Relaxed structures: I4/mmm HfH2(101) on P63/mmc AuSn(10-10)

10 cells of HfH2(101) on 4 of AuSn(10-10), with [10-1] along [0001]; the film is strained by +1.2% and +0.5% in the plane and −0.7% along its normal. The learned potential PET-MAD placed the film on the substrate, for up to three pairs of terminations. DFT then relaxed up to 6 Å on each side of the interface, with the rest of the substrate held and the rest of the film rigid, and the same atoms of each slab alone.

The interface (32 Au, 80 H, 40 Hf and 32 Sn atoms), relaxed in r2SCAN+rVV10:
184
Lattice="0 5.5855 0 -17.3372 0 0 0 0 38.4" pbc="T T F"
Sn -17.318 1.395 6.951
Sn -12.983 1.395 6.951
Sn -8.649 1.395 6.951
Sn -4.315 1.395 6.951
Au -15.15 2.8 8.093
Au -10.816 2.8 8.093
Au -6.482 2.8 8.093
Au -2.148 2.8 8.093
Au -15.153 5.575 8.101
Au -10.818 5.575 8.101
Au -6.484 5.575 8.101
Au -2.15 5.575 8.101
Sn -17.319 4.188 9.207
Sn -12.985 4.188 9.207
Sn -8.65 4.188 9.207
Sn -4.316 4.188 9.207
Sn -15.17 1.397 10.589
Sn -10.835 1.397 10.589
Sn -6.501 1.397 10.589
Sn -2.167 1.397 10.589
Au -13.003 0 11.748
Au -8.669 0 11.748
Au -4.334 0 11.748
Au 0 0 11.748
Au -13.003 2.793 11.748
Au -8.669 2.793 11.748
Au -4.334 2.793 11.748
Au 0 2.793 11.748
Sn -15.17 4.189 12.999
Sn -10.836 4.189 12.999
Sn -6.501 4.189 12.999
Sn -2.167 4.189 12.999
Sn -13.003 1.396 14.25
Sn -8.669 1.396 14.25
Sn -4.334 1.396 14.25
Sn 0 1.396 14.25
Au -10.869 0.033 15.431
Au -2.13 0.039 15.431
Au -15.17 2.768 15.436
Au -15.173 5.569 15.417
Au -6.507 2.832 15.488
Au -10.636 2.864 15.496
Au -2.384 2.872 15.501
Au -6.504 0.034 15.656
Sn -12.976 4.267 16.545
Sn -0.032 4.262 16.544
Sn -8.685 4.265 17.063
Sn -4.338 4.266 17.075
Sn -10.842 1.416 17.834
Sn -2.227 1.412 17.837
Sn -15.213 1.033 17.977
Sn -6.531 2.256 18.229
Au -17.28 2.732 18.681
Au -13.137 2.727 18.671
Sn -6.552 5.568 19.947
Sn -15.207 3.866 20.013
Sn -11.192 4.035 19.976
Sn -1.905 4.024 19.977
Au -8.416 3.498 20.098
Au -4.682 3.5 20.101
Au -9.844 0.893 20.275
Au -3.253 0.888 20.272
Au -16.926 0.634 20.365
Au -13.516 0.64 20.364
H -11.719 1.779 22.049
H -15.219 1.739 22.124
H -8.244 1.702 22.128
H -4.856 1.702 22.123
H -1.381 1.777 22.051
H -16.985 4.482 22.222
H -13.453 4.484 22.224
H -6.55 4.498 22.244
H -10.018 4.526 22.298
H -3.084 4.525 22.3
Hf -6.55 2.595 22.441
Hf -16.973 2.599 22.501
Hf -13.464 2.6 22.504
Hf -9.977 2.631 22.528
Hf -3.123 2.631 22.527
Hf -8.284 5.398 22.499
Hf -4.817 5.398 22.498
Hf -11.736 5.457 22.539
Hf -1.366 5.455 22.539
Hf -15.219 5.394 22.561
H -16.957 0.701 23.301
H -13.482 0.701 23.302
H -9.996 0.724 23.294
H -6.55 0.701 23.271
H -3.105 0.724 23.294
H -15.219 3.477 23.288
H -11.729 3.504 23.284
H -8.255 3.488 23.269
H -4.846 3.488 23.268
H -1.372 3.503 23.284
H -6.549 2.514 24.539
H -16.955 2.508 24.576
H -13.481 2.508 24.578
H -10.006 2.514 24.602
H -3.092 2.514 24.602
H -15.218 5.291 24.619
H -11.74 5.294 24.605
H -8.27 5.303 24.584
H -4.828 5.303 24.583
H -1.358 5.294 24.605
Hf -16.957 0.603 25.295
Hf -13.478 0.602 25.295
Hf -10.003 0.609 25.296
Hf -6.549 0.614 25.289
Hf -3.095 0.609 25.296
Hf -15.218 3.386 25.29
Hf -11.744 3.395 25.293
Hf -8.271 3.404 25.282
Hf -4.827 3.404 25.282
Hf -1.354 3.395 25.292
H -15.217 1.432 25.944
H -11.742 1.437 25.945
H -8.276 1.447 25.942
H -4.821 1.447 25.942
H -1.355 1.437 25.945
H -16.952 4.226 25.941
H -13.482 4.226 25.941
H -10.007 4.232 25.942
H -6.548 4.242 25.938
H -3.089 4.232 25.942
H -16.946 0.31 27.315
H -13.478 0.31 27.315
H -10.011 0.31 27.315
H -6.543 0.31 27.315
H -3.076 0.31 27.315
H -15.212 3.102 27.315
H -11.744 3.102 27.315
H -8.277 3.102 27.315
H -4.81 3.102 27.315
H -1.342 3.102 27.315
Hf -15.213 1.169 27.965
Hf -11.745 1.169 27.965
Hf -8.278 1.169 27.965
Hf -4.81 1.169 27.965
Hf -1.343 1.169 27.965
Hf -16.946 3.961 27.965
Hf -13.479 3.961 27.965
Hf -10.011 3.961 27.965
Hf -6.544 3.961 27.965
Hf -3.077 3.961 27.965
H -16.941 2.023 28.685
H -13.473 2.023 28.685
H -10.006 2.023 28.685
H -6.539 2.023 28.685
H -3.071 2.023 28.685
H -15.207 4.816 28.685
H -11.74 4.816 28.685
H -8.272 4.816 28.685
H -4.805 4.816 28.685
H -1.337 4.816 28.685
H -15.206 0.909 30.033
H -11.738 0.909 30.033
H -8.271 0.909 30.033
H -4.803 0.909 30.033
H -1.336 0.909 30.033
H -16.939 3.702 30.033
H -13.472 3.702 30.033
H -10.005 3.702 30.033
H -6.537 3.702 30.033
H -3.07 3.702 30.033
Hf -16.937 1.746 30.693
Hf -13.469 1.746 30.693
Hf -10.002 1.746 30.693
Hf -6.534 1.746 30.693
Hf -3.067 1.746 30.693
Hf -15.203 4.538 30.693
Hf -11.735 4.538 30.693
Hf -8.268 4.538 30.693
Hf -4.801 4.538 30.693
Hf -1.333 4.538 30.693
H -15.201 2.639 31.489
H -11.734 2.639 31.489
H -8.266 2.639 31.489
H -4.799 2.639 31.489
H -1.331 2.639 31.489
H -16.935 5.431 31.489
H -13.467 5.431 31.489
H -10 5.431 31.489
H -6.532 5.431 31.489
H -3.065 5.431 31.489

The strained slab of I4/mmm HfH2(101) alone (80 H and 40 Hf atoms), relaxed in r2SCAN+rVV10:
120
Lattice="0 5.5855 0 -17.3372 0 0 0 0 23.04" pbc="T T F"
H -15.225 2.153 6.682
H -11.758 2.153 6.682
H -8.29 2.153 6.682
H -4.823 2.153 6.682
H -1.355 2.153 6.682
H -16.959 4.946 6.682
H -13.492 4.946 6.682
H -10.024 4.946 6.682
H -6.557 4.946 6.682
H -3.089 4.946 6.682
Hf -15.225 0.271 7.526
Hf -11.758 0.271 7.526
Hf -8.29 0.271 7.526
Hf -4.823 0.271 7.526
Hf -1.355 0.271 7.526
Hf -16.959 3.064 7.526
Hf -13.492 3.064 7.526
Hf -10.024 3.064 7.526
Hf -6.557 3.064 7.526
Hf -3.089 3.064 7.526
H -16.959 1.103 8.114
H -13.491 1.103 8.114
H -10.024 1.103 8.114
H -6.556 1.103 8.114
H -3.089 1.103 8.114
H -15.225 3.896 8.114
H -11.758 3.896 8.114
H -8.29 3.896 8.114
H -4.823 3.896 8.114
H -1.355 3.896 8.114
H -16.956 2.739 9.482
H -13.488 2.739 9.482
H -10.021 2.739 9.482
H -6.554 2.739 9.482
H -3.086 2.739 9.482
H -15.222 5.532 9.482
H -11.755 5.532 9.482
H -8.287 5.532 9.482
H -4.82 5.532 9.482
H -1.353 5.532 9.482
Hf -16.955 0.764 10.184
Hf -13.488 0.764 10.184
Hf -10.021 0.764 10.184
Hf -6.553 0.764 10.184
Hf -3.086 0.764 10.184
Hf -15.222 3.557 10.184
Hf -11.754 3.557 10.184
Hf -8.287 3.557 10.184
Hf -4.819 3.557 10.184
Hf -1.352 3.557 10.184
H -15.221 1.609 10.839
H -11.754 1.609 10.839
H -8.286 1.609 10.839
H -4.819 1.609 10.839
H -1.351 1.609 10.839
H -16.955 4.402 10.839
H -13.487 4.402 10.839
H -10.02 4.402 10.839
H -6.553 4.402 10.839
H -3.085 4.402 10.839
H -16.949 0.432 12.198
H -13.482 0.432 12.198
H -10.014 0.432 12.198
H -6.547 0.432 12.198
H -3.08 0.432 12.198
H -15.216 3.224 12.198
H -11.748 3.224 12.198
H -8.281 3.224 12.198
H -4.813 3.224 12.198
H -1.346 3.224 12.198
Hf -15.216 1.291 12.847
Hf -11.749 1.291 12.847
Hf -8.281 1.291 12.847
Hf -4.814 1.291 12.847
Hf -1.347 1.291 12.847
Hf -16.95 4.084 12.847
Hf -13.483 4.084 12.847
Hf -10.015 4.084 12.847
Hf -6.548 4.084 12.847
Hf -3.08 4.084 12.847
H -16.945 2.145 13.567
H -13.477 2.145 13.567
H -10.01 2.145 13.567
H -6.542 2.145 13.567
H -3.075 2.145 13.567
H -15.211 4.938 13.567
H -11.743 4.938 13.567
H -8.276 4.938 13.567
H -4.809 4.938 13.567
H -1.341 4.938 13.567
H -15.209 1.031 14.915
H -11.742 1.031 14.915
H -8.275 1.031 14.915
H -4.807 1.031 14.915
H -1.34 1.031 14.915
H -16.943 3.824 14.915
H -13.476 3.824 14.915
H -10.008 3.824 14.915
H -6.541 3.824 14.915
H -3.073 3.824 14.915
Hf -16.94 1.868 15.575
Hf -13.473 1.868 15.575
Hf -10.005 1.868 15.575
Hf -6.538 1.868 15.575
Hf -3.071 1.868 15.575
Hf -15.207 4.66 15.575
Hf -11.739 4.66 15.575
Hf -8.272 4.66 15.575
Hf -4.804 4.66 15.575
Hf -1.337 4.66 15.575
H -15.205 2.761 16.371
H -11.737 2.761 16.371
H -8.27 2.761 16.371
H -4.802 2.761 16.371
H -1.335 2.761 16.371
H -16.939 5.553 16.371
H -13.471 5.553 16.371
H -10.004 5.553 16.371
H -6.536 5.553 16.371
H -3.069 5.553 16.371
